Relaxed surfaces of ZrIrNi (Imma)

Miller indices refer to the conventional cell with roughly a = 4.9 Å, b = 5.2 Å, c = 7.1 Å. A slab's termination, or an adsorbate's site, needn't be the most stable one. Unless it was free, the lattice is the bulk crystal's, which may come from another functional.

A (123) slab (28 Ir, 28 Ni and 28 Zr atoms), relaxed in r2SCAN:
84
Lattice="5.053 0 0 -1.2177 21.8147 0 0 0 26.6101" pbc="T T F"
Ni 0.115 18.775 7.766
Zr 2.941 12.811 7.967
Zr 1.076 1.78 8.06
Ir 0.872 4.76 8.434
Ir 2.778 15.899 8.364
Ni 1.443 20.852 8.539
Ir -1.088 21.134 8.542
Ni -0.442 9.991 8.596
Ir 2.071 10.3 8.586
Zr 0.825 7.292 8.948
Zr 2.714 18.403 8.949
Ni 0.483 12.113 9.047
Ni 3.624 1.032 9.284
Zr 3.408 5.382 9.285
Zr 0.253 16.485 9.292
Ir 3.231 8.252 9.704
Ni 1.564 14.139 9.875
Ir 4.09 13.976 9.957
Ir 2.204 2.947 10.092
Ni 4.743 3.029 10.057
Ir 0.11 19.435 10.062
Zr 3.211 11.342 10.631
Zr 1.208 0.403 10.768
Ni 0.922 4.904 10.899
Zr 0.703 9.541 10.943
Ni 2.839 15.919 10.866
Zr 2.57 20.485 11.175
Ir 0.583 12.531 11.543
Ni 2.168 6.879 11.584
Ir 4.661 6.963 11.57
Ni 4.015 17.892 11.645
Ir 1.477 17.883 11.656
Ir 3.655 1.564 11.798
Zr 3.528 4.393 12.234
Ni 3.266 8.964 12.25
Zr 0.381 15.335 12.199
Ni 0.139 19.853 12.549
Zr 2.969 13.594 12.654
Zr 1.062 2.643 12.858
Ni -0.583 10.907 13.163
Ir 1.931 10.919 13.185
Ir 0.959 5.454 13.305
Ir 2.877 16.361 13.305
Ni 2.501 0 13.447
Ir 3.822 21.803 13.425
Zr 0.856 8.265 13.753
Zr 2.784 19.128 13.956
Ni 0.561 12.869 14.061
Ni 3.705 1.943 14.36
Zr 3.443 6.514 14.376
Zr 0.319 17.387 14.411
Ir 3.316 9.343 14.812
Ir 2.309 3.945 15.04
Ni 4.802 4.029 15.026
Ir -0.777 14.839 14.954
Ni 1.738 14.83 14.965
Ir 0.117 20.191 15.068
Zr 3.183 12.238 15.435
Zr 1.215 1.366 15.667
Ni 0.996 6.003 15.711
Ni 2.914 16.803 15.744
Zr 0.71 10.504 15.842
Zr 2.542 21.38 15.979
Ir -0.287 7.96 16.518
Ir 0.59 13.287 16.548
Ni 2.228 7.879 16.553
Ni -0.864 18.583 16.736
Ir 1.663 18.746 16.653
Ir 3.74 2.656 16.906
Zr 3.562 5.526 17.325
Ni 3.347 9.876 17.326
Zr 0.447 16.237 17.318
Ni 0.217 20.609 17.563
Zr 1.093 3.615 17.662
Zr 3.039 14.319 17.661
Ir 4.9 0.607 18.024
Ni 2.359 0.916 18.014
Ir 1.788 11.588 18.068
Ni 4.31 11.87 18.071
Ir 1.046 6.147 18.176
Ir 2.975 16.823 18.246
Zr 0.842 9.127 18.55
Zr 2.812 19.911 18.643
Ni 0.585 13.947 18.844

A (321) slab (32 Ir, 32 Ni and 32 Zr atoms), relaxed in r2SCAN:
96
Lattice="10.106 0 0 -2.1737 13.3315 0 0 0 25.8559" pbc="T T F"
Ni 7.534 4.985 7.809
Zr 0.062 5.278 8.203
Zr 5.049 5.274 8.211
Ni 6.331 7.542 8.273
Ir 8.744 7.52 8.34
Ir 7.483 1.24 8.45
Ir 3.656 7.749 8.42
Ni 1.266 7.788 8.386
Zr 3.047 10.735 8.415
Zr 7.698 10.754 8.404
Ir 2.437 1.252 8.504
Ni -0.027 12.191 8.846
Ni 5.306 12.199 8.845
Zr -0.074 0.629 9.23
Zr 4.986 0.618 9.179
Ni 6.319 3.297 9.383
Ir 8.775 3.309 9.393
Ir 5.31 9.623 9.352
Ir -0.156 9.651 9.368
Ni 1.277 3.242 9.517
Ir 3.691 3.316 9.501
Zr 2.609 5.846 9.929
Zr 7.666 5.895 10.063
Ni 5.198 7.34 10.342
Ni 0.079 7.372 10.382
Ir 1.599 11.294 10.568
Zr 2.655 8.772 10.708
Zr 7.788 8.877 10.8
Ni 4.096 11.413 10.814
Ir 6.65 11.394 10.866
Zr 7.525 0.715 10.963
Zr 2.488 0.816 11.009
Ir 0.078 4.914 11.013
Ni -0.917 11.481 10.961
Ir 5.211 4.895 11.07
Ni 0.001 2.444 11.446
Ni 5.137 2.389 11.374
Ir 2.766 13.251 11.947
Zr 7.65 3.682 12.035
Zr 2.702 3.844 12.116
Ir 7.909 13.329 12.06
Ir 1.471 6.729 12.361
Ni 3.982 6.728 12.369
Ir 6.51 6.875 12.446
Zr 0.246 9.435 12.43
Zr 5.201 9.428 12.365
Ni -1.06 6.746 12.462
Ni 2.78 10.86 12.832
Ni 7.976 10.936 13.024
Ir 6.419 1.59 13.41
Ni 3.883 1.719 13.394
Zr 0.404 12.361 13.426
Ir 1.352 1.735 13.495
Ni 8.947 1.737 13.487
Zr 5.554 12.368 13.491
Zr 0.121 4.62 13.74
Zr 5.279 4.783 13.821
Ir 2.846 8.467 13.796
Ir 7.989 8.545 13.909
Ni 2.822 6.02 14.41
Ni 7.792 6.075 14.482
Ir 2.745 3.55 14.843
Ir 7.718 3.569 14.786
Zr 0.335 7.649 14.847
Zr 5.404 7.749 14.893
Ni 1.566 10.314 14.895
Ir 4.106 10.402 14.99
Ni 6.659 10.383 15.042
Zr 2.967 12.918 15.056
Zr -2.006 13.024 15.148
Ir -0.95 10.502 15.288
Ni 2.745 1.092 15.474
Ni 7.731 1.125 15.514
Zr 5.263 2.569 15.793
Zr 0.215 2.619 15.927
Ni 1.546 5.223 16.339
Ir 9.238 5.148 16.354
Ir 4.155 5.155 16.463
Ni 6.61 5.168 16.473
Ir 0.805 12.145 16.488
Ir 5.445 12.173 16.504
Zr 2.897 7.836 16.626
Zr 7.943 7.847 16.677
Ni 0.677 9.605 17.01
Ni 5.449 9.597 17.011
Ir 9.273 0.715 17.436
Ir 0.386 7.212 17.352
Ir 5.446 7.224 17.406
Zr 7.708 11.061 17.441
Ni 1.557 0.676 17.47
Ir 4.185 0.944 17.515
Zr 3.058 11.042 17.452
Ni 6.599 0.922 17.583
Zr 7.881 3.191 17.645
Zr 2.761 3.187 17.653
Ni 5.395 3.479 18.047

A (312) slab (32 Ir, 32 Ni and 32 Zr atoms), relaxed in r2SCAN:
96
Lattice="5.053 0 0 1.0741 25.4605 0 0 0 26.3686" pbc="T T F"
Ni 1.263 1.918 7.744
Ir 3.701 1.827 7.756
Zr 1.018 21.666 8.249
Ni 3.309 23.57 8.191
Zr 0.443 8.882 8.289
Ni 2.782 10.872 8.334
Zr 1.063 24.95 8.293
Zr 0.512 12.119 8.425
Ir 5.098 4.119 8.469
Ir 5.681 16.863 8.567
Ni 3.884 6.27 9.018
Ni 4.452 19.037 8.994
Ir 1.29 6.353 9.076
Ir 1.854 19.141 9.056
Zr 2.624 3.759 9.448
Ir 2.788 8.494 9.51
Ni 5.624 14.619 9.483
Zr 3.209 16.487 9.513
Ir 3.377 21.258 9.483
Zr 2.551 0.572 9.727
Ni 5.117 2.034 9.757
Zr 3.094 13.247 9.768
Ir 4.939 23.273 10.112
Ir 4.43 10.422 10.235
Ni 2.399 23.424 10.378
Ni 1.902 10.664 10.516
Zr 5.204 4.677 11.096
Ni 2.793 6.496 11.084
Zr 5.373 7.844 11.101
Ir 5.557 12.67 11.139
Zr 5.763 17.45 11.072
Ni 3.357 19.282 11.054
Zr 5.906 20.614 11.06
Ir 6.116 25.419 11.141
Ir 1.959 14.824 11.69
Ni 4.473 14.911 11.687
Ir 1.42 2.096 11.85
Ni 3.938 2.152 11.857
Ir 3.278 17.053 12.302
Ir 2.743 4.317 12.383
Zr 2.886 9.035 12.412
Zr 3.433 21.823 12.35
Ni 1.004 23.204 12.388
Ni 0.495 10.517 12.519
Zr 3.677 24.927 12.49
Zr 3.139 12.128 12.551
Ni 1.63 6.415 13.208
Ir 4.163 6.411 13.187
Ni 2.155 19.144 13.16
Ir 4.675 19.148 13.181
Zr 0.646 13.431 13.817
Ni 3.29 15.042 13.849
Zr 0.108 0.632 13.878
Ni 2.781 2.355 13.981
Zr 0.352 3.737 14.019
Zr 0.899 16.525 13.957
Ir 1.042 21.242 13.986
Ir 0.507 8.506 14.066
Ni 4.899 23.407 14.511
Ir 2.365 23.463 14.519
Ni 4.365 10.648 14.682
Ir 1.826 10.735 14.679
Ir 2.721 0.14 15.228
Ir 3.281 12.889 15.229
Zr 2.931 4.946 15.308
Ni 0.428 6.277 15.315
Zr 3.075 8.109 15.297
Zr 3.465 17.715 15.268
Ni 0.992 19.063 15.285
Zr 3.634 20.883 15.273
Ni 1.882 14.896 15.853
Ni 1.386 2.135 15.991
Ir 4.408 15.137 16.134
Ir 3.898 2.286 16.257
Zr 0.691 12.312 16.6
Ni 3.721 23.526 16.611
Zr 1.233 24.987 16.642
Ir 0.408 4.301 16.885
Zr 0.575 9.072 16.855
Ni 3.214 10.94 16.886
Ir 0.997 17.066 16.859
Zr 1.16 21.8 16.921
Ir 1.93 6.418 17.313
Ir 2.495 19.206 17.293
Ni 4.386 6.523 17.375
Ni 4.954 19.289 17.351
Ir 3.157 8.696 17.802
Zr 3.273 13.44 17.944
Ir 3.74 21.44 17.9
Ni 1.003 14.687 18.034
Zr 2.722 0.61 18.076
Zr 2.767 3.893 18.12
Zr 3.342 16.677 18.08
Ni 0.475 1.99 18.178
Ni 2.522 23.641 18.625
Ir 5.137 23.732 18.613

A (132) slab (28 Ir, 28 Ni and 28 Zr atoms), relaxed in r2SCAN:
84
Lattice="5.053 0 0 0.6244 24.0903 0 0 0 25.5134" pbc="T T F"
Ni 5.44 24.045 7.682
Ir 2.828 23.971 7.784
Zr 3.933 9.629 8.226
Ir 1.151 8.317 8.329
Ir 1.476 20.411 8.27
Zr 4.238 21.684 8.333
Ni 3.621 2.042 8.419
Zr 4.285 18.61 8.361
Zr 4.024 6.518 8.467
Ni 3.961 14.093 8.605
Ni 2.682 16.076 8.997
Ir 5.132 16.196 9.06
Ni 2.42 3.983 9.214
Ir 4.848 4.058 9.277
Zr 1.158 1.663 9.479
Ir 3.941 11.872 9.505
Zr 1.519 13.631 9.593
Ni 1.605 18.168 9.597
Ni 1.31 6.043 9.734
Zr 1.449 10.49 9.827
Ir 3.736 0.088 9.854
Zr 1.748 22.64 9.877
Ir 2.834 7.93 10.406
Ir 3.105 20.017 10.395
Ni 0.593 20.129 10.613
Ni 0.311 8.047 10.66
Zr 4.082 14.514 11.191
Ir 1.598 16.155 11.169
Ni 4.027 10.026 11.285
Zr 4.214 17.577 11.274
Ni 4.308 22.089 11.254
Zr 3.739 2.414 11.357
Ir 1.34 4.067 11.429
Zr 3.888 5.497 11.375
Ni 2.81 12.066 11.797
Ir 5.35 12.115 11.796
Ni 3.111 24.07 12.045
Ir 5.655 24.064 12.139
Ni 1.696 14.065 12.617
Zr 1.601 9.525 12.742
Zr 1.738 18.559 12.726
Zr 1.422 6.511 12.771
Ir 4.038 8.018 12.757
Ir 4.35 20.063 12.757
Zr 1.91 21.568 12.787
Ni 1.327 1.971 12.897
Ir 3.045 16.063 13.374
Ni 0.536 16.056 13.468
Ir 2.725 3.921 13.717
Ni 0.213 3.97 13.717
Zr 4.188 10.539 14.138
Ir 1.682 11.969 14.085
Ni 4.049 6.01 14.228
Zr 4.337 13.622 14.157
Zr 4.486 22.55 14.239
Zr 3.994 1.523 14.322
Ni 4.392 18.037 14.259
Ir 2.049 23.971 14.344
Ni 2.712 7.989 14.854
Ni 3.054 19.998 14.901
Ir 5.242 8.107 15.108
Ir 0.542 20.109 15.118
Zr 1.899 17.487 15.636
Zr 1.573 5.546 15.686
Ir 4.339 15.949 15.659
Ni 1.712 9.994 15.779
Zr 1.504 2.405 15.921
Ni 2.042 21.959 15.916
Ir 4.135 4.164 16.008
Zr 1.865 14.373 16.034
Ir 3.228 11.978 16.236
Ni 0.603 12.053 16.299
Ir 3.568 23.93 16.454
Ni 0.965 24.051 16.517
Ni 4.115 1.943 16.908
Zr 4.052 9.518 17.046
Ni 4.455 13.995 17.095
Ir 1.872 7.719 17.184
Zr 4.463 18.442 17.18
Ir 2.171 19.715 17.243
Zr 4.415 21.516 17.152
Zr 4.143 6.408 17.287
Ir 0.819 16.155 17.73
Ni 3.26 16.081 17.831

A (231) slab (32 Ir, 32 Ni and 32 Zr atoms), relaxed in r2SCAN:
96
Lattice="5.053 0 0 0.1436 25.855 0 0 0 26.1952" pbc="T T F"
Ir 3.683 1.279 7.727
Zr 1.211 2.132 8.162
Ni 2.321 4.582 8.213
Zr 3.91 15.117 8.262
Ni 3.8 24.302 8.282
Ir 4.721 4.761 8.424
Ni 5.099 17.532 8.449
Zr 3.978 7.445 8.476
Ni 1.307 11.358 8.463
Ir 2.466 17.531 8.564
Zr 1.54 20.371 8.568
Ir 1.157 8.992 8.886
Ir 3.773 21.946 8.926
Zr 3.898 10.58 9.148
Zr 1.417 23.44 9.22
Ir 2.522 13.228 9.441
Ni 1.307 6.407 9.463
Ni 0.103 13.163 9.47
Ni 3.925 19.392 9.537
Ni 2.491 0.046 9.575
Ir 5.108 25.85 9.612
Zr 3.776 2.636 9.905
Zr 1.418 15.58 10.028
Ir 1.328 4.054 10.353
Ir 4.035 17.087 10.597
Ir 2.775 7.996 10.787
Zr 3.861 5.486 10.866
Ir 0.364 20.986 10.854
Ni 1.303 1.603 11.012
Ni 0.261 7.978 11.022
Zr 1.411 10.594 11.043
Zr 1.471 18.427 10.966
Ni 3.971 14.585 11.073
Ni 2.899 20.961 11.1
Zr 3.982 23.57 11.062
Ir 3.906 12.075 11.411
Ir 1.526 25.029 11.632
Zr 1.53 13.495 12.232
Zr 3.974 0.57 12.254
Ni 4.016 9.658 12.265
Ni 0.108 3.195 12.426
Ni 1.6 22.602 12.376
Ir 2.627 3.175 12.506
Ni 2.802 16.106 12.608
Zr 1.392 5.75 12.652
Ir 0.273 16.035 12.654
Zr 4.041 18.774 12.741
Ir 4.029 7.252 13.072
Ir 1.593 20.183 13.123
Zr 1.58 8.66 13.455
Ir 0.295 11.4 13.541
Zr 4.229 21.685 13.544
Ni 2.819 11.328 13.587
Ir 2.994 24.26 13.689
Ni 4.021 4.833 13.819
Ni 0.46 24.24 13.769
Zr 1.504 1.009 13.942
Ni 1.605 17.776 13.93
Zr 4.091 13.939 13.963
Ir 4.095 2.406 14.563
Ir 1.715 15.36 14.784
Zr 1.639 3.864 15.133
Ni 2.722 6.474 15.095
Ni 1.651 12.849 15.122
Zr 4.15 9.008 15.229
Zr 4.21 16.841 15.152
Ni 0.307 19.457 15.173
Ni 4.318 25.831 15.183
Ir 0.204 6.448 15.341
Zr 1.76 21.949 15.329
Ir 2.847 19.439 15.408
Ir 1.586 10.348 15.598
Ir 4.294 23.38 15.842
Zr 4.203 11.854 16.168
Zr 1.845 24.799 16.291
Ni 2.987 1.533 16.62
Ir 0.513 1.584 16.583
Ni 1.697 8.042 16.658
Ni 0.465 14.272 16.725
Ni 4.315 21.028 16.732
Ir 3.099 14.207 16.755
Zr 4.204 3.995 16.975
Zr 1.723 16.855 17.047
Ir 1.849 5.489 17.269
Ir 4.464 18.442 17.309
Zr 4.081 7.064 17.628
Ir 3.155 9.904 17.631
Ni 0.522 9.903 17.746
Ni 4.314 16.077 17.732
Zr 1.644 19.989 17.719
Ir 0.901 22.674 17.771
Ni 1.821 3.133 17.913
Zr 1.711 12.318 17.933
Ni 3.3 22.853 17.982
Zr 4.41 25.303 18.033
Ir 1.795 0.301 18.468

A (105) slab (32 Ir, 32 Ni and 32 Zr atoms), relaxed in r2SCAN:
96
Lattice="10.5759 0 0 -2.644 12.6716 0 0 0 25.9138" pbc="T T F"
Ni 6.628 9.4 7.71
Zr -1.259 9.34 8.037
Ir 8.048 7.097 8.25
Zr 4.024 9.252 8.181
Ni 9.279 0.429 8.442
Zr 0.641 4.023 8.393
Ir 0.136 6.658 8.394
Ir 2.7 6.939 8.419
Ni 4.033 0.428 8.536
Zr 6.621 4.219 8.482
Ir 5.503 6.85 8.458
Ni 4.324 2.687 8.82
Ni 8.989 2.652 8.866
Zr 1.298 0.919 9.2
Zr 6.595 1.043 9.332
Ni 9.029 5.079 9.433
Ir 7.915 11.129 9.362
Ni 4.082 5.093 9.529
Ir 0.078 11.244 9.506
Ir 2.623 11.184 9.525
Ir 5.364 11.207 9.466
Zr 1.345 8.742 9.79
Zr 6.739 8.697 9.979
Ir 2.431 3.38 10.424
Ni -1.317 7.275 10.352
Ni 4.075 7.309 10.436
Zr 1.388 5.914 10.688
Ir -0.185 3.379 10.905
Ir 7.72 3.452 10.868
Ni -1.316 9.632 10.934
Zr 9.27 0.825 10.958
Zr 3.871 0.875 11.007
Zr 6.545 5.902 11.025
Ni 4.067 9.651 10.99
Ir 5.084 3.355 11.053
Ni -1.429 11.994 11.404
Ni 4.006 12.015 11.479
Ni 1.307 1.682 12.016
Zr 1.374 10.608 12.092
Ni 6.607 1.674 12.237
Zr 6.551 10.634 12.194
Ir 0.029 8.013 12.338
Zr 3.825 5.408 12.399
Zr 9.371 5.429 12.424
Ir 7.956 7.969 12.437
Ir 2.643 8.052 12.365
Ir 5.293 8.009 12.524
Ni 1.401 3.999 12.807
Ni 6.531 4.003 13.107
Ir -0.005 12.664 13.39
Ir 10.552 0.033 13.477
Zr 4.107 2.593 13.515
Zr 9.137 2.573 13.489
Ir 2.645 12.621 13.549
Ir 5.259 12.66 13.576
Ni 1.325 6.328 13.677
Zr -1.263 10.039 13.72
Zr 3.914 10.065 13.822
Ni 6.625 6.32 13.898
Ni 1.282 8.659 14.435
Ni 6.717 8.679 14.51
Zr 1.387 2.1 14.889
Ir 2.848 4.647 14.86
Zr 4.061 7.126 14.907
Ni 1.221 11.023 14.924
Ir 0.212 4.549 15.046
Ir 8.117 4.622 15.009
Zr -1.338 7.176 14.956
Ni 6.604 11.041 14.98
Zr 6.544 2.087 15.226
Ni 3.857 0.692 15.478
Ir 5.501 4.622 15.489
Ni 9.249 0.726 15.562
Zr -1.452 11.976 15.935
Zr 3.942 11.931 16.124
Ni 3.85 2.909 16.385
Ir 5.21 9.429 16.408
Ir -0.076 9.466 16.448
Ir 2.665 9.489 16.389
Ni 9.479 2.923 16.481
Zr 1.337 6.958 16.582
Ir 7.949 9.544 16.552
Zr 6.634 7.083 16.714
Ni -1.057 5.349 17.048
Ni 3.608 5.315 17.094
Zr 1.311 3.782 17.431
Ni 3.899 7.573 17.378
Ir 5.232 1.062 17.494
Ir 2.429 1.152 17.455
Ir 7.796 1.344 17.519
Zr 7.29 3.978 17.521
Ni -1.347 7.572 17.472
Ir -0.116 0.905 17.664
Zr 1.264 11.421 17.733
Zr 6.547 11.333 17.877
Ni -1.34 11.273 18.204

A (314) slab (36 Ir, 36 Ni and 36 Zr atoms), relaxed in r2SCAN:
108
Lattice="5.053 0 0 -1.8109 30.973 0 0 0 25.5135" pbc="T T F"
Ni 2.556 1.959 7.644
Ir 0.016 2.019 7.726
Zr -0.01 25.629 7.832
Ni 0.026 22.405 8.058
Ir -0.428 30.752 8.078
Ni 0.825 7.227 8.198
Zr 0.623 10.48 8.159
Zr 0.966 4.457 8.513
Ir 0.412 15.558 8.557
Ni 3.327 28.534 8.63
Zr 0.064 19.751 8.685
Ir 0.787 28.385 8.654
Zr 2.555 21.795 8.829
Zr 3.366 6.488 8.908
Ir 1.608 12.947 9.042
Ni 4.146 13.3 8.976
Ir 2.295 26.279 9.025
Zr 3.821 0.036 9.14
Ni 3.6 3.429 9.102
Ni 2.787 18.51 9.307
Ir 3.326 11.008 9.384
Zr 2.858 15.572 9.601
Ni 1.321 23.977 9.586
Ir -1.204 24.197 9.589
Ni 1.914 8.96 9.829
Ir 4.449 8.666 9.903
Zr 1.244 1.744 10.052
Ni -0.493 29.743 10.279
Ir -0.067 21.968 10.434
Ir 1.013 6.682 10.533
Zr 0.277 17.205 10.476
Zr -0.431 26.823 10.545
Ni 0.362 14.308 10.676
Ir 2.163 4.318 10.942
Ni 4.662 4.589 10.935
Zr 0.52 11.311 10.98
Ir 1.443 19.827 10.992
Ni -1.11 19.737 11.055
Zr 2.073 28.528 11.054
Ni 2.399 25.264 11.37
Ir 3.742 2.261 11.468
Zr 3.005 13.043 11.471
Ni 3.188 9.925 11.713
Ir 2.732 17.623 11.724
Zr 2.495 22.288 11.842
Zr 3.397 6.88 11.925
Ni 2.5 0.089 11.964
Ir 3.176 30.956 11.977
Zr -0.102 24.095 12.189
Ni 1.624 15.462 12.405
Ir 4.116 15.5 12.498
Zr 0.818 8.549 12.564
Ir -0.409 28.829 12.585
Ni 0.931 5.567 12.757
Ni 0.025 21.054 12.757
Zr 1.044 2.585 12.949
Ir 0.46 13.278 12.929
Ir 0.988 26.608 13.015
Ni 3.479 26.645 13.109
Zr 0.153 18.012 13.324
Ni -0.638 11.045 13.55
Ir 1.928 11.151 13.537
Zr 3.517 4.254 13.588
Zr 2.608 19.819 13.672
Ni 3.727 1.209 13.801
Ir 2.372 24.484 13.79
Ir 3.173 8.873 14.045
Zr 2.099 29.064 14.043
Ni 2.704 16.843 14.144
Zr 3.031 13.579 14.46
Ir 3.661 22.28 14.521
Ni 1.161 22.37 14.459
Zr -0.47 30.796 14.534
Ni 2.253 6.545 14.578
Ir -0.302 6.816 14.571
Ni -0.311 27.799 14.837
Ir 0.848 4.453 14.98
Zr 0.482 15.284 14.969
Zr -0.227 24.902 15.037
Ir 0.118 20.139 15.08
Ni 0.543 12.364 15.235
Zr 0.617 9.391 15.462
Ir 2.466 2.468 15.61
Ni -0.052 2.175 15.685
Ir 1.255 17.911 15.925
Ni 3.783 18.13 15.928
Zr 2.245 26.535 15.913
Ir 3.588 0.126 16.129
Ni 2.316 23.597 16.206
Ni 3.315 7.705 16.411
Zr 3.094 11.099 16.373
Ir 2.809 15.828 16.488
Ni 0.957 28.807 16.538
Ir -1.557 29.16 16.471
Zr 3.548 4.646 16.605
Zr 2.548 20.312 16.685
Zr -0.013 22.356 16.829
Ni 1.777 13.573 16.883
Ir -0.736 13.722 16.859
Zr 0.895 6.677 17.001
Ir -0.361 26.549 16.956
Ni 1.037 3.908 17.315
Zr 1.238 0.654 17.354
Ir 0.479 11.355 17.436
Ni 0.024 19.702 17.455
Zr 0.061 16.478 17.681
Ir 1.846 9.115 17.787
Ni 4.358 9.176 17.869
